Relaxed structures: Ia-3 Y2O3(110) on R3m RbIO3(11-20)

2 cells of Y2O3(110) on 6 of RbIO3(11-20), with [001] along [1-10-4]; the film is strained by +3.5% and +3.3% in the plane and −2.5% along its normal. The learned potential PET-MAD placed the film on the substrate, for up to three pairs of terminations. DFT then relaxed up to 6 Å on each side of the interface, with the rest of the substrate held and the rest of the film rigid, and the same atoms of each slab alone.

The interface (36 I, 228 O, 36 Rb and 80 Y atoms), relaxed in r2SCAN+rVV10:
380
Lattice="8.9499 6.3239 0 -8.9103 12.6478 0 0 0 50.4" pbc="T T F"
O 2.275 1.741 6.945
O -2.18 8.065 6.945
O 2.289 8.065 6.945
O 6.757 8.065 6.945
O -2.167 14.389 6.945
O 2.302 14.389 6.945
I -2.128 6.596 8.005
I 2.341 6.596 8.005
I 6.809 6.596 8.005
I -6.583 12.92 8.005
I -2.115 12.92 8.005
I 2.354 12.92 8.005
O -0.33 6.238 8.07
O 4.139 6.238 8.07
O 8.607 6.238 8.07
O -4.785 12.562 8.07
O -0.317 12.562 8.07
O 4.152 12.562 8.07
Rb 0.035 3.224 8.154
Rb 4.504 3.224 8.154
Rb -4.42 9.547 8.154
Rb 0.049 9.547 8.154
Rb 4.517 9.547 8.154
Rb 0.062 15.871 8.154
O -2.36 7.408 9.625
O 2.108 7.408 9.625
O 6.577 7.408 9.625
O -6.815 13.732 9.625
O -2.347 13.732 9.625
O 2.122 13.732 9.625
O -2.305 4.351 9.795
O 2.164 4.351 9.795
O -6.76 10.675 9.795
O -2.291 10.675 9.795
O 2.177 10.675 9.795
O -2.278 16.999 9.795
O -0.349 2.99 11.227
O 4.119 2.99 11.227
I -2.171 3.216 11.228
I 2.297 3.216 11.228
Rb -0.017 6.262 11.239
Rb 4.451 6.262 11.239
O -4.804 9.314 11.227
O -0.336 9.314 11.227
O 4.133 9.314 11.227
I -6.627 9.54 11.228
I -2.158 9.54 11.228
I 2.31 9.54 11.228
Rb -4.472 12.586 11.239
Rb -0.004 12.586 11.239
Rb 4.464 12.586 11.239
O -0.322 15.638 11.227
I -2.145 15.863 11.228
Rb 0.009 18.91 11.239
O -2.319 4.411 12.612
O 2.15 4.411 12.612
O -6.774 10.735 12.612
O -2.305 10.735 12.612
O 2.163 10.735 12.612
O -2.292 17.058 12.612
O -2.312 7.573 13.011
O 2.156 7.573 13.011
O 6.625 7.573 13.011
O -6.767 13.897 13.011
O -2.299 13.897 13.011
O 2.17 13.897 13.011
Rb 0.007 3.163 14.39
Rb 4.476 3.163 14.39
O -0.363 6.191 14.39
O 4.106 6.191 14.39
O 8.574 6.191 14.39
I -2.165 6.403 14.39
I 2.303 6.403 14.39
I 6.772 6.403 14.39
Rb -4.448 9.487 14.39
Rb 0.02 9.487 14.39
Rb 4.489 9.487 14.39
O -4.818 12.515 14.39
O -0.35 12.515 14.39
O 4.119 12.515 14.39
I -6.62 12.726 14.39
I -2.152 12.727 14.39
I 2.316 12.726 14.39
Rb 0.034 15.811 14.39
O -2.312 7.573 15.77
O 2.156 7.573 15.77
O 6.625 7.573 15.77
O -6.767 13.897 15.77
O -2.299 13.897 15.77
O 2.17 13.897 15.77
O -2.319 4.411 16.168
O 2.15 4.411 16.168
O -6.774 10.735 16.168
O -2.305 10.735 16.168
O 2.163 10.735 16.168
O -2.292 17.058 16.168
Rb 0.001 0.001 17.547
O -0.369 3.029 17.547
O 4.099 3.029 17.547
I -2.172 3.241 17.547
I 2.297 3.241 17.547
Rb -4.454 6.325 17.547
Rb 0.014 6.325 17.547
Rb 4.482 6.325 17.547
O -4.825 9.353 17.547
O -0.356 9.353 17.547
O 4.112 9.353 17.547
I -6.627 9.565 17.547
I -2.158 9.565 17.547
I 2.31 9.565 17.547
Rb -4.441 12.649 17.547
Rb 0.027 12.649 17.547
O -0.343 15.677 17.547
I -2.145 15.889 17.547
O -2.319 4.411 18.927
O 2.15 4.411 18.927
O -6.774 10.735 18.927
O -2.305 10.735 18.927
O 2.163 10.735 18.927
O -2.292 17.058 18.927
O -2.312 7.573 19.325
O 2.156 7.573 19.325
O 6.625 7.573 19.325
O -6.767 13.897 19.325
O -2.299 13.897 19.325
O 2.17 13.897 19.325
Rb 0.037 3.349 20.508
O 8.659 6.143 20.526
Rb -4.469 9.558 20.624
I 6.896 6.464 20.729
Rb -0.065 9.485 20.655
Rb 4.631 9.562 20.721
O -4.786 12.484 20.693
I 2.282 12.731 20.704
Rb 0.098 15.793 20.694
O 4.128 6.334 20.83
I 2.315 6.446 20.756
I -2.229 6.534 20.831
O -0.391 12.545 20.808
O 4.09 12.619 20.79
I -6.584 12.789 20.762
I -2.196 12.784 20.77
Rb 4.391 3.248 20.888
O -0.426 6.236 20.877
O 1.951 7.676 22.04
O 6.982 7.717 22.035
O -2.359 7.878 22.035
O 1.995 13.914 22.047
O -6.587 14.076 22.037
O -2.409 13.981 22.12
O 2.24 10.438 22.283
O -7.018 10.866 22.579
O 2.184 4.582 22.765
O -2.681 4.999 22.867
O -2.04 10.658 22.998
O -1.156 16.539 23.123
Rb 0.218 2.109 23.626
O 4.313 8.989 23.556
I 2.551 9.329 23.682
Rb 0.391 12.31 23.749
Rb -4.952 7.743 23.787
Rb -0.076 6.799 23.97
O 4.379 3.829 24.316
Rb 5.766 6.598 24.327
I -7.44 10.676 24.349
Rb -4.595 13.152 24.256
I -1.931 15.569 24.436
I 2.687 4.492 24.568
I -3.025 4.81 24.66
O 2.992 6.304 24.709
I -2.232 10.098 24.715
O -7.612 12.495 24.661
O -5.666 10.381 24.787
O -1.354 4.03 24.921
O 2.498 10.651 24.946
O -2.751 6.608 25.032
O -0.504 9.618 25.074
O -0.552 14.539 25.054
O -2.241 11.77 25.418
O -1.887 16.926 25.646
O 3.122 4.525 26.618
O 1.247 16.959 26.628
O 1.005 7.5 26.743
O 3.366 14.118 26.669
Y 1.218 9.791 26.803
O -3.028 14.464 26.824
O -3.046 4.784 26.859
Y -7.521 12.918 26.912
O 0.838 2.469 26.992
Y 3.171 6.899 27.019
O -3.261 9.404 27.008
Y -1.175 13.165 26.966
Y -1.102 3.562 27.131
Y -5.496 9.987 27.061
O 0.764 12.007 27.07
Y 5.306 3.97 27.186
O 5.334 6.267 27.249
Y -3.581 7.084 27.183
O -5.506 12.351 27.265
O 3.26 9.105 27.351
Y 2.03 13.339 28.336
Y 1.995 3.84 28.484
O 6.636 8.86 28.567
O 0.073 9.403 28.624
Y 4.679 10.178 28.646
O -2.291 12.091 28.559
Y -4.155 13.431 28.625
O -0.183 14.261 28.628
O 0.11 18.84 28.565
O -0.211 4.723 28.678
Y 0.177 7.054 28.714
Y 0.213 16.496 28.656
O -2.07 7.415 28.824
O 4.149 12.43 28.829
O -2.055 16.905 28.832
O 4.087 3.018 28.867
O 2.354 6.072 28.912
Y 6.731 6.569 28.929
O -6.551 9.302 28.89
Y -2.115 9.806 28.926
O -5.665 12.518 30.217
O 1.215 2.784 30.313
O 3.283 9.341 30.254
O 1.279 12.308 30.292
Y -1.007 12.929 30.322
Y -1.083 3.399 30.396
O -3.76 9.187 30.419
O 5.163 6.005 30.481
Y -3.431 6.824 30.546
O -3.096 4.49 30.624
Y 1.067 10.016 30.563
Y -7.883 13.132 30.579
O -3.068 14.006 30.627
Y -3.396 16.315 30.564
Y 3.135 7.082 30.775
O 0.868 7.718 30.794
Y -5.801 10.248 30.77
O 0.86 17.177 30.76
O 7.76 7.497 30.861
O -1.164 10.692 30.864
Y 4.247 10.217 32.144
Y -4.683 13.379 32.144
O -0.32 4.389 32.198
O -2.008 7.531 32.196
O -0.3 13.875 32.198
O -1.989 17.017 32.196
O 4.152 3.121 32.307
O 4.172 12.607 32.307
Y 1.885 3.485 32.366
O 2.301 5.749 32.425
Y 6.324 6.622 32.366
Y -2.606 9.784 32.366
Y 1.905 12.971 32.366
O 2.321 15.235 32.425
O 4.404 7.945 32.534
O 2.015 10.593 32.533
O -4.526 11.107 32.534
O -6.915 13.755 32.533
Y 0.08 6.619 32.587
Y 0.1 16.105 32.587
O 7.64 7.69 33.881
O -1.29 10.852 33.881
Y -3.246 6.637 33.966
O 5.534 10.585 33.956
O -3.396 13.747 33.956
Y -3.226 16.122 33.966
O 1.196 7.936 34.099
O -7.734 11.098 34.099
Y -1.194 3.681 34.19
Y 3.282 6.842 34.191
Y -5.648 10.004 34.191
Y -1.175 13.167 34.19
O 5.365 5.75 34.283
O -3.565 8.912 34.283
Y 0.854 0.725 34.415
O 1.026 3.102 34.424
Y 0.874 10.211 34.415
O 1.046 12.587 34.424
O -1.08 5.995 34.499
O -1.06 15.48 34.499
O 2.155 5.741 35.846
O -4.386 6.254 35.849
Y 6.484 7.067 35.794
Y -2.446 10.229 35.794
O 2.175 15.226 35.846
O -4.366 15.739 35.849
Y 0.237 7.06 36.015
O 4.258 7.938 35.957
Y 4.677 10.2 36.015
O -4.672 11.1 35.957
Y -4.253 13.362 36.015
Y 0.257 16.546 36.015
O 2.407 10.565 36.073
O -6.523 13.727 36.073
O -2.069 2.973 36.183
Y 2.312 3.465 36.237
O 8.569 6.154 36.184
O -0.361 9.316 36.184
O -2.05 12.459 36.183
Y 2.332 12.95 36.237
O -1.206 6.175 37.529
O -1.186 15.661 37.529
O 5.708 5.971 37.604
Y 3.414 6.605 37.614
O -3.222 9.133 37.604
Y -5.516 9.767 37.614
O 0.706 2.85 37.751
Y -3.424 6.844 37.84
Y 1.054 10.002 37.84
O 0.726 12.335 37.751
Y -7.876 13.164 37.84
Y -3.404 16.33 37.84
O 1.38 7.671 37.931
O -7.55 10.833 37.931
Y -1.328 3.92 38.065
O 5.327 10.878 38.075
Y -1.309 13.405 38.065
O -3.603 14.04 38.075
O 3.29 4.348 38.151
O 3.31 13.834 38.151
Y -0.242 7.048 39.436
Y -0.222 16.534 39.436
O 4.167 7.586 39.489
O -4.763 10.748 39.489
O 2.494 10.693 39.479
O -6.436 13.855 39.479
O 8.623 6.306 39.604
Y 6.365 6.652 39.632
O -0.307 9.468 39.604
Y -2.565 9.814 39.632
Y 1.837 3.481 39.652
O 6.779 8.909 39.707
O -2.152 12.071 39.707
Y 1.857 12.967 39.652
O -0.072 4.774 39.812
O -2.483 7.421 39.848
Y 4.585 9.773 39.84
Y -4.345 12.935 39.84
O -0.052 14.26 39.812
O -2.463 16.907 39.848
O 3.151 4.604 41.184
O 1.104 7.469 41.174
O 3.171 14.09 41.184
O 1.124 16.955 41.174
Y 1.25 9.85 41.274
Y -7.68 13.012 41.274
O -3.237 4.759 41.41
O -3.217 14.245 41.41
Y 3.301 6.884 41.544
Y -5.629 10.046 41.544
O 0.927 2.604 41.572
Y -1.129 3.642 41.599
O 0.946 12.089 41.572
Y -1.109 13.127 41.599
O 5.532 6.28 41.705
O -3.398 9.442 41.705
Y 5.363 3.885 41.826
Y -3.567 7.047 41.826
O 3.423 9.209 41.868
O -5.507 12.371 41.868
Y 2.064 4.067 43.002
O -0.07 4.894 42.996
Y 2.084 13.552 43.002
O -0.05 14.38 42.996
Y 0.247 7.027 43.136
O 0.072 9.413 43.069
Y 4.767 10.274 43.141
O -8.859 12.575 43.069
Y -4.163 13.435 43.141
Y 0.266 16.513 43.136
O 6.506 8.835 43.167
O -2.424 11.997 43.167
O 3.91 2.799 43.348
Y 6.945 6.609 43.307
O -2.001 7.548 43.261
Y -1.985 9.771 43.307
O 3.93 12.285 43.348
O -1.981 17.034 43.261
O 2.356 6.24 43.428
O -6.574 9.402 43.428

The strained slab of Ia-3 Y2O3(110) alone (120 O and 80 Y atoms), relaxed in r2SCAN+rVV10:
200
Lattice="8.9499 6.3239 0 -8.9103 12.6478 0 0 0 30.24" pbc="T T F"
O 3.193 4.588 6.741
O 3.213 14.073 6.741
O 1.068 7.516 6.808
O 1.088 17.003 6.808
O -2.956 4.973 7.007
Y 1.306 9.693 6.968
Y -7.624 12.855 6.969
O -2.936 14.459 7.007
O 0.704 2.43 7.063
Y -1.213 3.667 7.135
Y 3.225 6.75 7.124
Y -5.705 9.913 7.124
O 0.724 11.916 7.063
Y -1.193 13.152 7.135
Y 5.224 3.922 7.279
O 5.386 6.214 7.332
Y -3.706 7.084 7.279
O 3.315 9.162 7.349
O -3.544 9.376 7.332
O -5.615 12.324 7.349
Y 1.966 3.806 8.414
Y 1.986 13.292 8.414
O 6.647 8.9 8.589
O -2.283 12.062 8.589
O -0.217 4.719 8.69
O 0.092 9.374 8.683
Y 4.729 10.235 8.682
Y -4.201 13.397 8.683
O -0.197 14.205 8.69
O 0.112 18.86 8.683
Y 0.17 7.026 8.779
Y 0.19 16.512 8.779
O 4.081 2.982 8.925
O -2.083 7.416 8.896
O 4.101 12.468 8.925
O -2.063 16.901 8.895
O 2.342 6.089 8.991
Y 6.738 6.579 8.997
Y -2.192 9.741 8.997
O 2.362 15.575 8.991
O 3.273 9.345 10.302
O -5.656 12.507 10.302
O 1.224 2.794 10.372
Y -1.053 3.405 10.433
O 1.244 12.28 10.372
Y -1.033 12.891 10.433
O 5.161 5.999 10.549
O -3.769 9.161 10.549
Y -3.425 6.823 10.631
Y -3.405 16.308 10.631
O -3.094 4.495 10.685
Y 1.058 9.994 10.652
Y -7.872 13.156 10.652
O -3.074 13.98 10.685
Y 3.133 7.079 10.849
Y -5.797 10.241 10.849
O 7.747 7.519 10.93
O 0.853 7.704 10.861
O -1.183 10.681 10.93
O 0.873 17.19 10.861
Y 4.247 10.212 12.217
Y -4.683 13.374 12.217
O -0.319 4.384 12.272
O -2.008 7.525 12.269
O -0.299 13.87 12.272
O -1.988 17.011 12.269
O 4.153 3.115 12.381
Y 1.886 3.479 12.439
Y 6.325 6.616 12.439
Y -2.605 9.778 12.439
O 4.173 12.601 12.381
Y 1.906 12.965 12.439
O 2.301 5.744 12.498
O 2.321 15.23 12.498
O 4.404 7.939 12.607
O 2.016 10.588 12.606
O -4.526 11.101 12.607
O -6.914 13.75 12.606
Y 0.081 6.614 12.66
Y 0.1 16.099 12.66
Y -3.245 6.631 14.039
O 7.641 7.684 13.954
O 5.534 10.579 14.029
O -1.29 10.846 13.954
O -3.396 13.741 14.029
Y -3.225 16.117 14.039
O 1.196 7.93 14.173
O -7.734 11.092 14.173
Y -1.194 3.676 14.263
Y 3.283 6.837 14.264
Y -5.647 9.998 14.264
Y -1.174 13.162 14.263
O 5.366 5.745 14.356
O -3.564 8.907 14.356
Y 0.855 0.72 14.489
O 1.027 3.096 14.497
Y 0.875 10.206 14.489
O 1.047 12.582 14.497
O -1.079 5.989 14.572
O -1.059 15.475 14.572
O 2.155 5.735 15.919
O -4.385 6.248 15.923
Y 6.485 7.061 15.867
Y -2.445 10.223 15.867
O 2.175 15.221 15.919
O -4.365 15.734 15.923
O 4.259 7.933 16.03
O -4.671 11.094 16.03
Y 0.237 7.055 16.088
Y 4.678 10.194 16.089
O 2.408 10.559 16.147
Y -4.252 13.356 16.089
O -6.522 13.721 16.147
Y 0.257 16.541 16.088
O -2.069 2.967 16.256
Y 2.313 3.459 16.31
O 8.57 6.148 16.257
O -0.36 9.31 16.257
O -2.049 12.453 16.256
Y 2.333 12.945 16.31
O -1.205 6.169 17.603
O -1.185 15.655 17.603
O 5.708 5.965 17.678
Y 3.415 6.599 17.687
O -3.222 9.127 17.678
Y -5.515 9.761 17.687
O 0.707 2.844 17.824
O 0.727 12.33 17.824
Y -3.423 6.838 17.914
Y 1.054 9.997 17.914
Y -7.876 13.159 17.914
Y -3.403 16.324 17.914
O 1.381 7.666 18.004
O -7.549 10.828 18.004
Y -1.328 3.914 18.138
O 5.328 10.872 18.148
Y -1.308 13.4 18.138
O -3.602 14.034 18.148
O 3.291 4.343 18.224
O 3.311 13.829 18.224
Y -0.242 7.042 19.51
Y -0.222 16.528 19.51
O 4.168 7.58 19.562
O -4.762 10.742 19.562
O 2.495 10.687 19.553
O -6.435 13.849 19.553
Y 1.838 3.476 19.726
O 8.624 6.301 19.677
Y 6.366 6.647 19.706
O -0.306 9.463 19.677
Y -2.564 9.809 19.706
Y 1.857 12.961 19.726
O 6.779 8.903 19.78
O -2.151 12.066 19.78
O -0.071 4.768 19.886
O -2.482 7.415 19.922
Y 4.585 9.767 19.913
Y -4.345 12.929 19.913
O -0.051 14.254 19.886
O -2.463 16.901 19.922
O 1.104 7.464 21.247
O 1.124 16.95 21.247
O 3.151 4.599 21.257
Y 1.25 9.845 21.347
Y -7.68 13.006 21.347
O 3.171 14.084 21.257
O -3.236 4.754 21.483
O -3.217 14.239 21.483
O 0.927 2.598 21.645
Y 3.301 6.879 21.618
Y -5.629 10.041 21.618
O 0.947 12.084 21.645
Y -1.129 3.636 21.672
Y -1.109 13.122 21.672
O 5.533 6.275 21.778
O -3.397 9.437 21.778
Y 5.364 3.88 21.9
Y -3.566 7.042 21.9
O 3.423 9.203 21.942
O -5.507 12.365 21.942
Y 2.064 4.061 23.075
O -0.069 4.888 23.07
O 0.072 9.408 23.142
Y 2.084 13.547 23.075
O -0.049 14.374 23.07
O 0.092 18.894 23.142
Y 0.247 7.022 23.21
O 6.507 8.83 23.24
Y 4.768 10.268 23.214
O -2.423 11.992 23.24
Y -4.162 13.43 23.214
Y 0.267 16.508 23.21
O -2.001 7.543 23.335
O -1.981 17.029 23.335
O 3.911 2.793 23.421
Y 6.946 6.604 23.38
Y -1.984 9.765 23.38
O 3.931 12.279 23.421
O 2.356 6.234 23.501
O -6.574 9.396 23.501

The interface (36 I, 228 O, 36 Rb and 80 Y atoms), relaxed in r2SCAN+rVV10:
380
Lattice="8.9499 6.3239 0 -8.9103 12.6478 0 0 0 50.4" pbc="T T F"
O 2.275 1.741 6.86
O -2.18 8.065 6.86
O 2.289 8.065 6.86
O 6.757 8.065 6.86
O -2.167 14.389 6.86
O 2.302 14.389 6.86
I -2.128 6.596 7.92
I 2.341 6.596 7.92
I 6.809 6.596 7.92
I -6.583 12.92 7.92
I -2.115 12.92 7.92
I 2.354 12.92 7.92
O -0.33 6.238 7.985
O 4.139 6.238 7.985
O 8.607 6.238 7.985
O -4.785 12.562 7.985
O -0.317 12.562 7.985
O 4.152 12.562 7.985
Rb 0.035 3.224 8.069
Rb 4.504 3.224 8.069
Rb -4.42 9.547 8.069
Rb 0.049 9.547 8.069
Rb 4.517 9.547 8.069
Rb 0.062 15.871 8.069
O -2.36 7.408 9.54
O 2.108 7.408 9.54
O 6.577 7.408 9.54
O -6.815 13.732 9.54
O -2.347 13.732 9.54
O 2.122 13.732 9.54
O -2.305 4.351 9.71
O 2.164 4.351 9.71
O -6.76 10.675 9.71
O -2.291 10.675 9.71
O 2.177 10.675 9.71
O -2.278 16.999 9.71
O -0.349 2.99 11.142
O 4.119 2.99 11.142
I -2.171 3.216 11.143
I 2.297 3.216 11.143
O -4.804 9.314 11.142
O -0.336 9.314 11.142
O 4.133 9.314 11.142
I -6.627 9.54 11.143
I -2.158 9.54 11.143
I 2.31 9.54 11.143
O -0.322 15.638 11.142
I -2.145 15.863 11.143
Rb -0.017 6.262 11.154
Rb 4.451 6.262 11.154
Rb -4.472 12.586 11.154
Rb -0.004 12.586 11.154
Rb 4.464 12.586 11.154
Rb 0.009 18.91 11.154
O -2.319 4.411 12.527
O 2.15 4.411 12.527
O -6.774 10.735 12.527
O -2.305 10.735 12.527
O 2.163 10.735 12.527
O -2.292 17.058 12.527
O -2.312 7.573 12.926
O 2.156 7.573 12.926
O 6.625 7.573 12.926
O -6.767 13.897 12.926
O -2.299 13.897 12.926
O 2.17 13.897 12.926
Rb 0.007 3.163 14.305
Rb 4.476 3.163 14.305
O -0.363 6.191 14.305
O 4.106 6.191 14.305
O 8.574 6.191 14.305
I -2.165 6.403 14.305
I 2.303 6.403 14.305
I 6.772 6.403 14.305
Rb -4.448 9.487 14.305
Rb 0.02 9.487 14.305
Rb 4.489 9.487 14.305
O -4.818 12.515 14.305
O -0.35 12.515 14.305
O 4.119 12.515 14.305
I -6.62 12.726 14.305
I -2.152 12.727 14.305
I 2.316 12.726 14.305
Rb 0.034 15.811 14.305
O -2.312 7.573 15.685
O 2.156 7.573 15.685
O 6.625 7.573 15.685
O -6.767 13.897 15.685
O -2.299 13.897 15.685
O 2.17 13.897 15.685
O -2.319 4.411 16.083
O 2.15 4.411 16.083
O -6.774 10.735 16.083
O -2.305 10.735 16.083
O 2.163 10.735 16.083
O -2.292 17.058 16.083
Rb 0.001 0.001 17.463
O -0.369 3.029 17.463
O 4.099 3.029 17.463
I -2.172 3.241 17.463
I 2.297 3.241 17.463
Rb -4.454 6.325 17.463
Rb 0.014 6.325 17.463
Rb 4.482 6.325 17.463
O -4.825 9.353 17.463
O -0.356 9.353 17.463
O 4.112 9.353 17.463
I -6.627 9.565 17.463
I -2.158 9.565 17.463
I 2.31 9.565 17.463
Rb -4.441 12.649 17.463
Rb 0.027 12.649 17.463
O -0.343 15.677 17.463
I -2.145 15.889 17.463
O -2.319 4.411 18.842
O 2.15 4.411 18.842
O -6.774 10.735 18.842
O -2.305 10.735 18.842
O 2.163 10.735 18.842
O -2.292 17.058 18.842
O -2.312 7.573 19.241
O 2.156 7.573 19.241
O 6.625 7.573 19.241
O -6.767 13.897 19.241
O -2.299 13.897 19.241
O 2.17 13.897 19.241
O -0.298 6.165 20.49
Rb 0.057 9.696 20.477
Rb 0.037 3.124 20.579
Rb 4.478 3.219 20.644
I -2.072 6.464 20.649
I -6.637 12.739 20.62
Rb -0.045 15.81 20.565
O 4.105 6.186 20.679
O 8.514 6.162 20.664
I 6.708 6.422 20.653
I 2.304 6.477 20.683
Rb -4.317 9.58 20.656
O -4.832 12.599 20.705
O -0.362 12.596 20.749
O 4.151 12.637 20.73
I 2.34 12.808 20.695
I -2.175 12.87 20.753
Rb 4.411 9.563 20.855
O -6.914 13.943 21.947
O -2.287 14.222 21.942
O 6.543 7.593 22.028
O -2.041 7.712 21.963
O 2.242 7.764 21.956
O 2.069 14.076 21.963
O -6.778 10.55 22.252
O 1.776 4.513 22.52
O 2.06 10.872 22.841
O -2.431 11.39 22.815
O -2.35 17.001 22.777
O -1.052 3.674 23.083
Rb -8.745 12.418 23.446
O -4.648 9.232 23.508
Rb 0.109 8.332 23.601
I -6.412 9.5 23.678
Rb 0.027 13.122 23.771
Rb -5.156 13.789 23.954
Rb 4.365 6.718 24.086
O 4.452 10.295 24.135
I 1.388 4.378 24.272
Rb -3.241 6.756 24.35
I -1.915 2.847 24.458
O -0.39 16.019 24.528
I -2.158 16.463 24.503
I 2.737 10.728 24.576
I -2.831 11.257 24.616
O 3.078 3.829 24.734
O 1.478 6.185 24.651
O 2.843 12.561 24.794
O -1.163 10.479 24.913
O -6.53 10.864 24.915
O -2.591 13.066 24.954
O -0.507 1.86 25.104
O 6.766 5.521 25.145
O -1.83 4.341 25.491
O 5.991 8.259 26.627
O 3.283 10.705 26.646
O -2.918 11.223 26.752
O -5.424 14.008 26.757
Y 1.451 16.228 26.831
Y 1.452 6.547 26.93
Y 7.714 6.757 26.941
Y 3.426 3.637 27.031
O 1.19 4.431 26.982
O 3.601 5.908 27.01
O -0.504 7.716 27.009
O -5.337 9.021 26.988
Y 3.226 13.214 27.011
O -3.281 15.868 26.956
Y -1.106 9.812 27.091
O 1.1 14.111 27.101
O -3.575 6.369 27.174
Y 5.58 10.462 27.178
Y -3.291 13.592 27.165
O -0.384 17.338 27.289
O 0.227 1.339 28.321
O 0.264 10.83 28.348
Y 4.566 7.257 28.394
Y -4.393 10.348 28.411
O 2.248 7.905 28.484
O -6.609 11.049 28.478
O -1.665 4.682 28.628
Y -2.032 6.941 28.625
Y -6.451 13.329 28.624
O -1.652 14.173 28.636
Y -1.924 16.485 28.63
Y 2.446 10.162 28.733
O 6.576 6.218 28.759
O -2.315 9.302 28.811
Y 0.341 3.554 28.865
Y 0.353 13.124 28.912
O 2.628 2.941 28.999
O 4.652 9.555 28.99
O 2.615 12.422 28.99
O -4.211 12.656 28.967
O 3.828 6.34 30.333
Y 8.22 6.773 30.3
O -5.098 9.472 30.349
O -3.399 15.825 30.333
O -3.413 6.317 30.366
Y -0.725 9.942 30.362
Y -2.806 4.08 30.533
O 1.189 4.955 30.529
Y 1.619 7.2 30.547
O -0.645 7.573 30.473
Y -7.306 10.385 30.527
Y -2.805 13.573 30.525
O -0.626 17.067 30.489
O 1.213 14.444 30.57
O -0.887 2.733 30.676
Y 3.426 4.092 30.74
O 1.487 9.593 30.698
O -0.88 12.22 30.692
O -7.421 12.75 30.671
Y 3.449 13.57 30.742
O 4.815 9.336 32.026
O -4.115 12.498 32.026
O 6.921 6.441 32.101
Y -2.179 7.228 32.111
O -2.009 9.603 32.101
Y -2.159 16.714 32.111
O 2.309 2.767 32.244
O 2.329 12.252 32.244
Y 0.223 3.86 32.335
Y 4.7 7.021 32.335
Y -4.23 10.183 32.335
Y 0.243 13.346 32.335
O -1.86 4.952 32.428
O -1.84 14.438 32.428
O 4.585 4.708 32.644
O 2.479 7.601 32.569
O -4.345 7.87 32.644
Y 2.651 9.977 32.56
O -6.451 10.763 32.569
Y -6.279 13.139 32.56
Y 5.971 9.96 33.938
Y -2.959 13.122 33.938
O 1.35 4.962 33.991
O -1.039 7.611 33.994
O 1.37 14.447 33.991
O -1.02 17.096 33.994
O -0.753 2.764 34.102
O -0.733 12.25 34.102
Y 3.268 3.642 34.16
Y 7.778 6.827 34.16
O 1.118 9.623 34.218
Y -1.153 9.989 34.16
O -7.812 12.785 34.218
Y 3.288 13.128 34.16
O 5.575 7.73 34.328
O -3.355 10.892 34.328
O 3.886 10.873 34.329
O -5.044 14.034 34.329
Y 1.193 7.238 34.382
Y 1.213 16.724 34.382
O 4.711 4.527 35.674
O -2.202 4.732 35.749
O -4.219 7.689 35.674
O -2.183 14.217 35.749
Y 0.091 4.098 35.759
Y 0.111 13.583 35.759
O 2.799 7.853 35.896
O -6.131 11.015 35.896
Y -2.001 7.02 35.985
Y 2.471 10.186 35.986
Y -6.459 13.348 35.986
Y -1.982 16.506 35.985
O 2.125 3.031 36.076
O 2.144 12.517 36.076
O 7.128 6.149 36.22
Y 4.834 6.783 36.21
O -1.802 9.311 36.22
Y -4.096 9.945 36.21
O 0.215 6.354 36.296
O 0.234 15.84 36.296
O -0.65 3.151 37.643
Y 3.733 3.647 37.588
O 1.058 9.495 37.641
O -0.63 12.637 37.643
O -7.872 12.658 37.641
Y 3.753 13.133 37.588
Y -2.855 4.055 37.81
Y 1.656 7.243 37.81
Y -7.274 10.405 37.81
O 3.828 10.744 37.752
Y -2.835 13.541 37.81
O -5.102 13.906 37.752
O 5.679 8.115 37.869
O -3.251 11.277 37.869
O 3.576 5.919 37.978
O -2.965 6.433 37.977
Y 7.9 7.245 38.031
O -5.354 9.081 37.978
Y -1.03 10.407 38.031
O -2.946 15.919 37.977
O 0.329 6.199 39.314
O 0.349 15.685 39.314
O 2.449 3.284 39.387
Y 2.295 10.402 39.406
O 2.469 12.77 39.387
Y -6.635 13.564 39.406
Y 0.228 3.856 39.603
O 6.796 5.926 39.559
Y 4.712 7.023 39.622
O -2.134 9.088 39.559
Y -4.218 10.185 39.622
Y 0.248 13.342 39.603
O 2.63 8.13 39.7
O -6.3 11.292 39.7
Y -1.795 6.806 39.817
Y -1.775 16.292 39.817
O 0.096 1.549 39.95
O -1.987 4.447 39.877
O 0.115 11.035 39.95
O -1.967 13.932 39.877
Y 1.554 6.843 41.26
O 5.832 8.136 41.326
O 3.496 10.816 41.259
O -3.098 11.298 41.326
O -5.434 13.978 41.259
Y 1.574 16.328 41.26
O 3.71 5.954 41.356
O -5.22 9.116 41.356
Y 3.322 3.698 41.473
Y 3.341 13.184 41.473
O 1.125 4.569 41.572
O -3.309 6.454 41.564
Y 7.725 6.801 41.58
Y -1.205 9.963 41.58
O 1.145 14.055 41.572
O -3.289 15.94 41.564
O -0.592 7.702 41.662
O -0.572 17.187 41.662
Y 5.774 10.406 41.846
Y -3.156 13.568 41.846
O 0.255 1.448 42.917
O 2.351 7.989 42.925
O 0.275 10.934 42.917
O -6.579 11.151 42.925
Y 4.564 7.377 42.983
Y -4.366 10.539 42.983
Y -1.983 7.038 43.124
Y 2.574 10.211 43.13
Y -6.356 13.373 43.13
Y -1.963 16.523 43.124
O -1.466 4.816 43.204
O -1.446 14.302 43.204
Y 0.433 3.522 43.296
O 6.307 5.961 43.257
O -2.623 9.123 43.257
Y 0.453 13.008 43.296
O 2.563 3.021 43.438
O 2.583 12.507 43.438
O 4.625 9.51 43.511
O -4.305 12.672 43.511
